Relaxed structures: amorphous Zr80Y13Al7 oxide

A learned potential made each cell by melting and quenching, and DFT then relaxed it at 0 K.

A cell of the glass, with its volume free (Al2O65Y4Zr28), relaxed in r2SCAN+rVV10:
99
Lattice="10.7889 0 0 0 10.7889 0 0 0 10.7889" pbc="T T T"
O 10.272 2.106 0.119
Zr 0.501 5.558 0.206
Zr 3.243 7.171 0.198
Zr 9.19 8.37 0.224
O 1.736 3.681 0.307
O 7.082 7.818 0.271
O 8.168 10.259 0.304
Y 5.907 3.132 0.424
O 7.155 5.074 0.365
O 4.871 6.171 0.699
O 0.345 7.612 0.833
O 4.069 10.354 0.877
O 9.809 4.447 1.011
Zr 1.555 9.798 1.022
Zr 6.252 9.785 1.067
O 5.907 1.097 1.551
O 7.92 2.763 1.708
Al 9.751 2.751 1.78
O 1.828 5.786 1.841
O 1.956 0.741 1.938
O 2.673 8.253 1.887
O 4.105 3.062 2.088
Y 6.746 6.59 2.184
O 8.914 7.861 2.218
O 5.393 8.332 2.173
Zr 2.148 3.819 2.347
Zr 3.982 0.923 2.526
O 0.386 9.554 2.662
O 9.506 1.226 2.845
O 0.485 2.86 2.807
Zr 0.421 7.266 2.901
O 7.33 10.205 2.921
Zr 7.411 1.533 3.239
O 10.393 5.516 3.471
Zr 0.576 0.763 3.613
Zr 3.893 7.947 3.596
O 5.098 6.036 3.759
O 4.035 9.99 3.758
O 2.593 1.611 4.137
O 6.93 3.46 4.065
Zr 8.533 9.032 4.071
O 5.256 1.403 4.158
Y 4.773 3.677 4.303
O 2.686 4.225 4.26
O 1.909 7.596 4.287
O 7.104 7.654 4.287
O 10.093 7.676 4.72
O 10.233 10.238 4.853
O 8.139 1.484 5.28
Zr 9.869 5.479 5.389
Zr 3.951 0.337 5.535
O 0.374 1.684 5.568
O 7.828 5.506 5.634
Zr 6.075 6.527 5.643
O 4.277 7.707 5.634
O 2.156 10.148 5.555
Zr 1.845 3.03 5.736
Zr 0.827 8.683 5.761
O 0.948 4.825 5.933
Zr 7.519 3.387 6.034
O 8.091 9.611 6.032
O 3.758 2.29 6.266
O 5.316 4.66 6.287
O 9.405 3.662 6.397
Zr 9.569 0.59 6.464
O 5.261 10.025 6.696
O 10.21 6.646 7.158
O 2.017 7.872 7.341
O 10.64 9.647 7.315
O 6.357 2.457 7.394
O 6.124 7.564 7.502
Zr 4.012 8.45 7.489
Zr 7.063 9.577 7.732
Y 1.317 5.697 7.829
Zr 4.712 3.313 7.893
O 2.243 3.483 7.932
O 3.151 10.36 7.979
O 8.241 0.413 8.107
O 10.714 1.181 8.43
Al 8.992 6.839 8.374
O 7.795 5.546 8.589
Zr 1.154 10.107 8.733
O 8.398 8.413 8.817
O 10.703 4.365 9.207
O 5.234 4.63 9.298
O 4.376 7.483 9.273
Zr 1.119 2.623 9.533
O 4.583 2.083 9.631
O 5.818 10.005 9.571
Zr 4.06 0.194 9.733
Zr 6.114 6.393 9.685
O 7.762 2.539 9.848
O 2.073 6.078 9.814
Zr 9.017 0.864 9.918
O 2.009 0.798 10.019
Zr 8.686 4.294 10.048
O 9.659 6.535 10.007
O 2.367 8.971 10.063
O 10.621 9.912 10.369

A cell of the glass, with its volume free (Al3O66Y5Zr27), relaxed in r2SCAN+rVV10:
101
Lattice="10.6881 0 0 0 10.6881 0 0 0 10.6881" pbc="T T T"
O 9.506 6.723 0.012
Zr 5.345 1.118 0.129
O 1.772 3.62 0.083
O 4.082 10.056 0.082
O 9.725 9.398 0.326
O 6.478 2.74 0.393
O 6.868 5.271 0.416
Zr 10.661 0.661 0.58
O 4.768 7.264 0.551
O 1.611 6.081 1.106
O 9.272 1.752 1.211
O 4.553 4.693 1.301
O 7.114 8.233 1.294
Y 8.164 3.618 1.595
Zr 9.077 7.808 1.649
Zr 2.939 3.53 1.731
O 4.13 1.867 1.791
O 10.345 4.344 1.874
Zr 5.959 6.344 1.889
O 2.766 8.194 1.963
Y 2.881 10.456 1.953
O 5.667 0.035 2.143
O 0.705 10.257 2.207
O 1.447 2.117 2.258
O 8.052 6.212 2.677
Zr 1.813 6.904 3.069
O 10.44 7.052 3.054
O 8.835 9.261 3.169
Zr 6.834 9.482 3.195
O 2.165 4.639 3.279
O 5.468 7.955 3.263
O 6.668 2.984 3.432
Zr 5.221 1.471 3.631
Zr 0.353 3.188 3.553
O 5.697 5.436 3.713
O 9.926 1.415 3.923
O 3.446 0.417 4.015
Zr 10.595 10.1 4.037
O 9.04 3.873 4.105
O 7.053 0.583 4.271
Zr 9.277 5.939 4.385
O 4.209 3.186 4.473
O 1.421 8.577 4.457
O 3.156 6.638 4.611
Al 5.782 4.036 4.751
Zr 8.231 2.136 4.908
Zr 5.57 7 5.019
O 1.668 2.814 5.117
O 0.479 5.057 5.223
Zr 2.744 4.622 5.391
O 6.554 8.97 5.355
O 1.043 0.264 5.509
O 7.596 6.658 5.483
Zr 2.808 1.305 5.809
O 9.39 9.844 5.796
O 5.028 1.06 5.927
O 10.045 7.193 5.883
O 6.814 3.243 5.976
O 4.867 5.188 6.121
Zr 2.332 8.116 6.17
O 4.454 7.873 6.481
O 9.506 1.856 6.589
Zr 8.361 8.349 6.618
O 3.195 9.948 6.731
Zr 5.245 9.916 6.75
O 2.262 6.121 6.946
Zr 10.629 0.209 7.232
O 3.303 3.113 7.157
Zr 0.08 5.757 7.294
O 9.027 4.677 7.444
Y 5.513 2.603 7.659
O 1.02 9.007 7.718
O 1.845 1.05 7.809
O 6.882 9.586 7.892
Zr 4.529 6.18 8.041
O 9.18 7.193 8.15
O 7.512 1.753 8.41
Zr 9.286 2.88 8.406
O 0.622 3.859 8.436
O 9.241 9.755 8.367
O 6.266 7.121 8.538
O 4.737 0.428 8.556
O 5.873 4.532 8.755
Al 7.825 0.08 8.877
O 3.755 8.184 8.884
Zr 2.291 2.712 9.003
Zr 2.798 10.109 9.01
Y 7.823 5.717 9.143
O 10.231 1.224 9.18
O 0.809 6.46 9.181
Zr 10.458 8.296 9.435
O 3.478 5.556 9.545
O 4.258 2.765 9.832
O 9.104 4.035 10.12
Y 5.82 8.717 10.052
O 1.988 0.932 10.343
O 1.589 8.91 10.269
O 6.944 10.61 10.371
Al 5.44 4.13 10.501
Zr 2.844 7.248 10.648
Zr 0.236 4.966 10.686

A cell of the glass, with its volume free (Al2O65Y4Zr28), relaxed in r2SCAN+rVV10:
99
Lattice="10.7346 0 0 0 10.7346 0 0 0 10.7346" pbc="T T T"
O 7.91 5.277 0.521
O 2.948 6.003 0.495
O 4.208 10.525 0.521
Zr 2.257 9.541 0.649
O 8.486 7.766 0.69
O 1.947 0.884 0.843
Zr 6.442 3.778 0.907
O 0.088 5.134 0.873
Zr 6.262 9.773 1.122
O 2.684 3.449 1.222
O 0.22 9.537 1.223
O 8.215 10.403 1.187
Zr 4.735 6.71 1.354
O 7.702 2.321 1.532
Zr 3.74 1.565 1.826
O 3.42 8.354 1.855
Zr 1.666 5.176 2.006
O 6.135 5.574 2.32
O 5.65 0.49 2.399
Zr 7.875 6.793 2.393
O 5.121 3.044 2.455
O 6.083 8.254 2.541
Zr 9.819 10.376 2.712
O 3.685 5.679 3.163
O 8.914 8.52 3.239
O 0.047 1.342 3.304
Zr 6.938 1.768 3.386
O 1.252 6.727 3.44
O 3.019 0.887 3.512
O 9.273 5.924 3.497
O 1.306 4.112 3.643
O 7.136 3.811 3.778
O 8.142 0.224 3.95
Y 4.065 8.48 4.036
O 0.463 9.532 4.025
Al 0.16 2.911 4.108
Zr 5.055 4.289 4.139
Zr 10.354 7.512 4.518
O 7.238 7.04 4.606
Zr 7.519 9.055 4.818
Zr 1.516 0.396 4.901
O 5.535 2.062 4.903
O 9.488 3.481 4.925
Zr 2.23 5.726 5.004
O 5.579 9.705 4.968
Zr 8.018 5.006 5.183
O 3.465 4.081 5.44
O 3.025 9.78 5.449
O 0.816 2.243 5.608
O 3.758 6.98 5.579
O 5.995 4.975 5.83
O 9.305 8.756 5.824
Zr 4.725 0.574 5.979
O 1.109 7.255 6.039
O 9.462 6.172 6.131
O 2.994 1.396 6.425
O 1.213 4.748 6.537
O 7.87 3.5 6.734
O 7.491 10.169 6.651
O 0.658 10.458 6.703
Zr 9.842 2.756 6.922
Zr 2.454 3.195 7.153
Y 4.865 6.225 7.331
Y 2.268 8.975 7.408
Zr 9.631 9.928 7.462
Zr 0.006 6.156 7.604
O 9.004 1.18 7.846
O 5.496 1.549 7.78
O 4.485 9.996 7.817
Zr 6.403 3.446 8.009
O 6.299 7.706 7.953
O 0.773 2.367 8.079
O 4.272 4.136 8.104
O 9.853 4.332 8.245
O 0.104 8.264 8.23
Zr 6.476 9.617 8.195
O 3.221 7.272 8.487
O 6.725 5.37 8.558
O 8.316 8.911 9.032
O 2.861 2.251 9.191
O 1.765 5.039 9.154
Zr 4.266 0.749 9.374
O 9.503 6.476 9.418
O 2.373 10.317 9.371
Zr 7.408 6.913 9.625
O 10.282 10.53 9.605
O 7.477 3.127 9.743
Al 2.239 6.626 9.743
Zr 0.964 1.31 9.771
O 6.356 0.025 9.91
Zr 3.475 4.052 10.169
Y 8.394 1.158 10.269
Zr 9.538 4.43 10.271
Zr 10.059 8.52 10.304
O 10.189 2.466 10.536
O 1.323 7.9 10.479
O 4.911 2.455 10.648
O 5.142 5.129 10.698
O 5.834 7.865 10.717

A cell of the glass, with its volume free (Al3O66Y5Zr27), relaxed in r2SCAN+rVV10:
101
Lattice="10.8373 0 0 0 10.8373 0 0 0 10.8373" pbc="T T T"
O 9.687 2.268 0.14
O 8.1 7.838 0.189
Zr 4.551 6.767 0.318
O 7.727 10.698 0.323
O 1.516 4.51 0.628
O 3.052 8.171 0.591
Zr 9.487 9.254 0.598
Zr 0.431 1.247 0.676
Al 8.285 1.53 0.955
O 2.189 10.8 0.951
O 9.989 6.103 1.091
Y 5.796 3.535 1.165
O 0.687 8.597 1.377
Al 6.096 10.575 1.388
O 3.731 2.252 1.511
O 4.138 5.001 1.466
O 9.779 0.118 1.846
O 5.903 7.41 1.765
Zr 7.831 6.789 2.005
O 7.504 4.756 2.109
O 5.972 1.348 2.229
O 0.892 2.482 2.219
Zr 2.544 3.999 2.199
O 4.508 10.013 2.217
Zr 2.533 9.207 2.39
Zr 0.151 6.924 2.595
O 9.258 8.3 2.572
O 8.399 2.009 2.726
O 7.027 9.752 2.74
O 1.769 5.78 2.992
O 3.686 7.774 3.261
Zr 4.333 1.029 3.381
Zr 8.611 3.845 3.575
O 9.488 5.925 3.72
Zr 5.546 8.472 3.712
Zr 8.617 10.649 3.699
O 2.872 2.535 3.873
O 2.32 10.768 3.863
Zr 0.853 1.656 4.035
O 1.239 8.159 4.042
O 7.067 6.999 4.102
O 10.602 10.793 4.436
O 4.396 5.021 4.487
O 10.294 3.241 4.557
Zr 2.935 6.387 4.686
O 5.067 10.198 4.688
O 7.333 4.083 5.042
O 4.994 1.801 5.179
O 8.445 9.185 5.21
O 1.95 4.622 5.276
O 8.186 0.845 5.424
Zr 8.988 7.181 5.376
Zr 1.15 9.614 5.502
O 4.794 7.416 5.555
Zr 5.987 5.67 5.729
O 1.275 2.084 5.874
Zr 3.334 3.17 5.86
Zr 0.287 3.966 6.348
O 10.531 8.343 6.444
Zr 4.456 0.028 6.532
Y 6.873 2.329 6.469
O 10.395 5.85 6.458
O 2.883 9.52 6.469
O 2.396 6.848 6.617
O 4.996 3.96 6.738
O 7.716 6.597 6.672
Zr 9.031 10.361 6.91
O 3.259 1.502 7.087
O 0.159 10.654 7.107
O 2.061 3.716 7.657
O 5.481 6.219 7.695
O 5.356 9.435 7.682
O 10.334 2.894 7.839
Zr 0.735 7.077 7.752
Zr 4.125 7.814 7.754
O 5.685 1.076 7.865
Y 1.291 1.39 8.032
O 8.201 0.959 8.149
O 7.094 3.8 8.068
O 8.016 9.209 8.319
O 2.303 8.053 8.736
Zr 5.308 4.394 8.778
Y 7.315 7.06 8.951
Zr 6.69 10.65 9.04
O 0.644 5.537 9.129
O 2.642 10.706 9.244
Y 8.764 3.36 9.297
O 8.85 5.567 9.429
O 3.613 5.677 9.466
Zr 2.201 4.26 9.634
O 5.262 7.874 9.629
O 10.663 7.916 9.71
O 4.173 3.037 9.816
O 1.658 2.176 10.118
Al 10.227 6.238 10.212
Zr 1.65 9.194 10.237
O 10.773 10.466 10.269
O 6.115 5.352 10.396
Zr 3.576 1.152 10.544
O 5.269 0.031 10.618
O 7.178 2.496 10.761

A cell of the glass, with its volume free (Al2O65Y4Zr28), relaxed in r2SCAN+rVV10:
99
Lattice="10.6744 0 0 0 10.6744 0 0 0 10.6744" pbc="T T T"
Y 1.56 3.834 0.012
Zr 10.016 8.718 0.06
Zr 9.175 1.294 0.465
O 3.912 4.095 0.46
O 4.09 7.107 0.635
O 1.657 8.831 0.667
O 6.07 9.001 0.756
O 5.824 2.059 0.993
O 8.344 3.21 0.985
Zr 6.308 7.04 1.095
O 2.247 2.035 1.182
O 3.999 0.059 1.387
Y 9.353 5.106 1.386
O 10.487 7.087 1.374
Zr 1.705 0.09 1.49
O 6.357 4.561 1.705
Zr 1.985 7.128 1.69
Zr 5.956 0.093 1.924
O 0.522 4.195 1.913
O 10.58 1.448 2.067
O 7.98 0.955 2.189
O 8.059 6.873 2.204
O 9.853 9.51 2.206
Zr 4.353 4.569 2.488
Zr 7.174 2.894 2.846
O 5.349 6.619 2.916
O 3.101 8.53 2.91
O 2.788 5.696 3.001
Zr 1.13 2.821 3.255
Zr 9.501 7.804 3.257
O 3.216 3.048 3.433
O 5.64 1.501 3.453
O 1.453 10.583 3.512
O 8.594 4.029 3.55
O 6.156 9.569 3.577
O 0.958 7.502 3.696
Zr 9.62 0.448 3.75
Zr 4.749 8.183 4.03
O 5.566 3.995 4.114
Al 1.82 9.002 4.2
O 10.666 1.889 4.636
O 0.691 4.422 4.573
O 8 1.015 4.769
O 8.912 9.217 4.762
Zr 4.554 2.223 4.962
Zr 1.978 5.817 4.994
O 9.464 6.681 4.984
O 3.988 6.654 5.368
O 3.204 9.09 5.36
Y 9.259 4.518 5.589
Zr 7.108 10.071 5.665
O 0.669 9.297 5.765
O 2.823 1.63 5.941
O 3.108 4.332 5.943
O 5.752 8.481 5.899
Zr 5.35 5.128 5.967
O 5.594 0.782 6.104
O 7.209 5.616 6.37
Zr 9.854 7.909 6.527
O 5.383 3.223 6.567
O 1.149 6.721 6.617
Zr 2.084 10.525 6.591
O 8.189 3.056 7.025
Zr 4.15 8.003 7.123
Zr 2.045 3.145 7.254
O 0.182 3.809 7.264
O 8.053 8.352 7.414
O 7.499 0.09 7.613
O 0.884 0.962 7.702
Zr 6.602 1.947 7.672
O 9.478 6.126 7.653
O 5.008 5.986 7.776
O 3.355 9.727 7.865
Zr 7.324 6.511 8.31
O 2.377 4.777 8.562
Zr 9.368 3.514 8.676
Zr 0.824 6.26 8.66
O 5.584 8.213 8.716
O 2.939 7.373 8.752
O 0.047 8.15 8.931
O 2.516 2.378 9.118
O 5.321 2.856 9.13
Zr 7.024 9.563 9.21
O 7.874 4.741 9.255
Al 1.17 1.055 9.413
O 7.919 2.113 9.47
O 5.43 0.196 9.623
Zr 3.904 5.809 9.655
O 10.618 2.355 9.895
O 10.386 4.953 9.898
O 2.589 0.209 10.087
O 5.974 5.8 10.147
O 8.029 7.651 10.051
Y 3.85 9.122 10.143
Zr 4.071 1.689 10.473
Zr 6.571 3.693 10.482
O 8.449 10.168 10.516
O 0.167 0.025 10.564
O 1.91 6.029 10.649

A cell of the glass, with its volume free (Al3O66Y5Zr27), relaxed in r2SCAN+rVV10:
101
Lattice="10.9422 0 0 0 10.9422 0 0 0 10.9422" pbc="T T T"
O 5.946 2.011 0.027
O 0.838 4.843 0.2
Zr 3.823 8.693 0.241
O 8.731 2.919 0.405
O 2.332 1.02 0.714
O 0.16 10.413 0.715
Zr 10.593 3.473 1.142
O 7.075 10.329 1.112
O 9.405 5.204 1.23
Y 4.011 2.442 1.33
Zr 7.457 4.329 1.282
O 0.528 7.13 1.338
Zr 2.199 5.971 1.407
Y 7.147 8.009 1.416
O 9.212 8.776 1.475
Zr 9.177 10.811 1.488
O 2.446 9.234 1.74
O 2.594 4.075 2.043
O 5.011 9.024 2.081
O 10.507 1.487 2.178
Zr 1.373 0.159 2.302
O 5.692 3.785 2.344
O 6.846 6.061 2.271
O 3.691 6.739 2.688
Zr 10.601 8.152 2.835
O 5.177 1.251 2.981
O 8.293 3.473 3.125
Zr 6.28 10.374 3.12
O 8.022 0.764 3.154
O 2.53 1.775 3.215
O 10.894 3.607 3.321
O 10.563 10.134 3.32
Zr 5.337 5.646 3.588
Zr 3.467 8.727 3.563
O 7.39 8.872 3.696
Zr 6.546 2.54 3.887
Zr 2.013 3.678 3.931
O 9.495 6.985 3.985
O 2.257 10.375 4.034
Zr 9.663 1.948 4.162
O 1.177 5.567 4.189
O 1.202 8.144 4.24
O 3.746 4.644 4.453
O 4.776 10.091 4.512
Zr 10.076 5.132 4.707
Zr 3.577 0.858 4.817
O 6.204 4.243 4.953
O 5.839 6.914 5.05
O 0.15 1.11 5.289
O 7.923 2.047 5.402
O 3.498 7.832 5.372
O 5.143 1.983 5.506
Y 7.935 7.633 5.535
Y 0.566 9.945 5.602
O 2.603 2.74 5.678
O 10.07 3.395 5.802
Zr 1.777 6.83 5.758
O 8.426 5.432 5.889
Zr 4.485 3.778 6.213
O 0.015 5.945 6.441
O 2.702 0.19 6.541
O 9.388 9.215 6.504
Zr 8.056 3.577 6.715
O 3.186 5.735 6.861
Zr 4.804 7.259 6.915
O 1.287 8.412 7.039
Y 1.14 2.035 7.212
O 6.818 7.269 7.545
O 6.226 3.939 7.551
O 4.401 8.958 7.754
O 3.795 3.449 8.077
Al 0.103 5.339 8.07
O 1.222 4.02 8.177
O 10.855 0.207 8.267
Zr 3.821 10.783 8.325
O 8.626 2.576 8.357
Zr 9.283 9.801 8.394
O 5.418 1.121 8.56
O 4.711 6.088 8.725
Al 1.159 8.265 8.772
O 7.358 9.872 8.795
O 2.437 1.227 8.896
O 1.19 6.497 8.966
Zr 2.888 5.062 9.077
O 9.644 5.371 9.07
Zr 5.433 3.182 9.331
Zr 6.597 6.557 9.428
O 10.416 8.421 9.397
O 2.226 9.438 9.608
Al 9.242 2.086 9.876
Zr 1.076 0.422 10.109
Zr 6.519 0.145 10.151
O 0.005 2.202 10.343
O 6.651 4.669 10.32
O 4.619 10.329 10.325
O 8.781 0.433 10.355
O 3.871 3.901 10.513
Zr 10.122 6.498 10.635
O 8.185 7.059 10.626
O 5.641 7.782 10.712
O 3.06 6.764 10.778
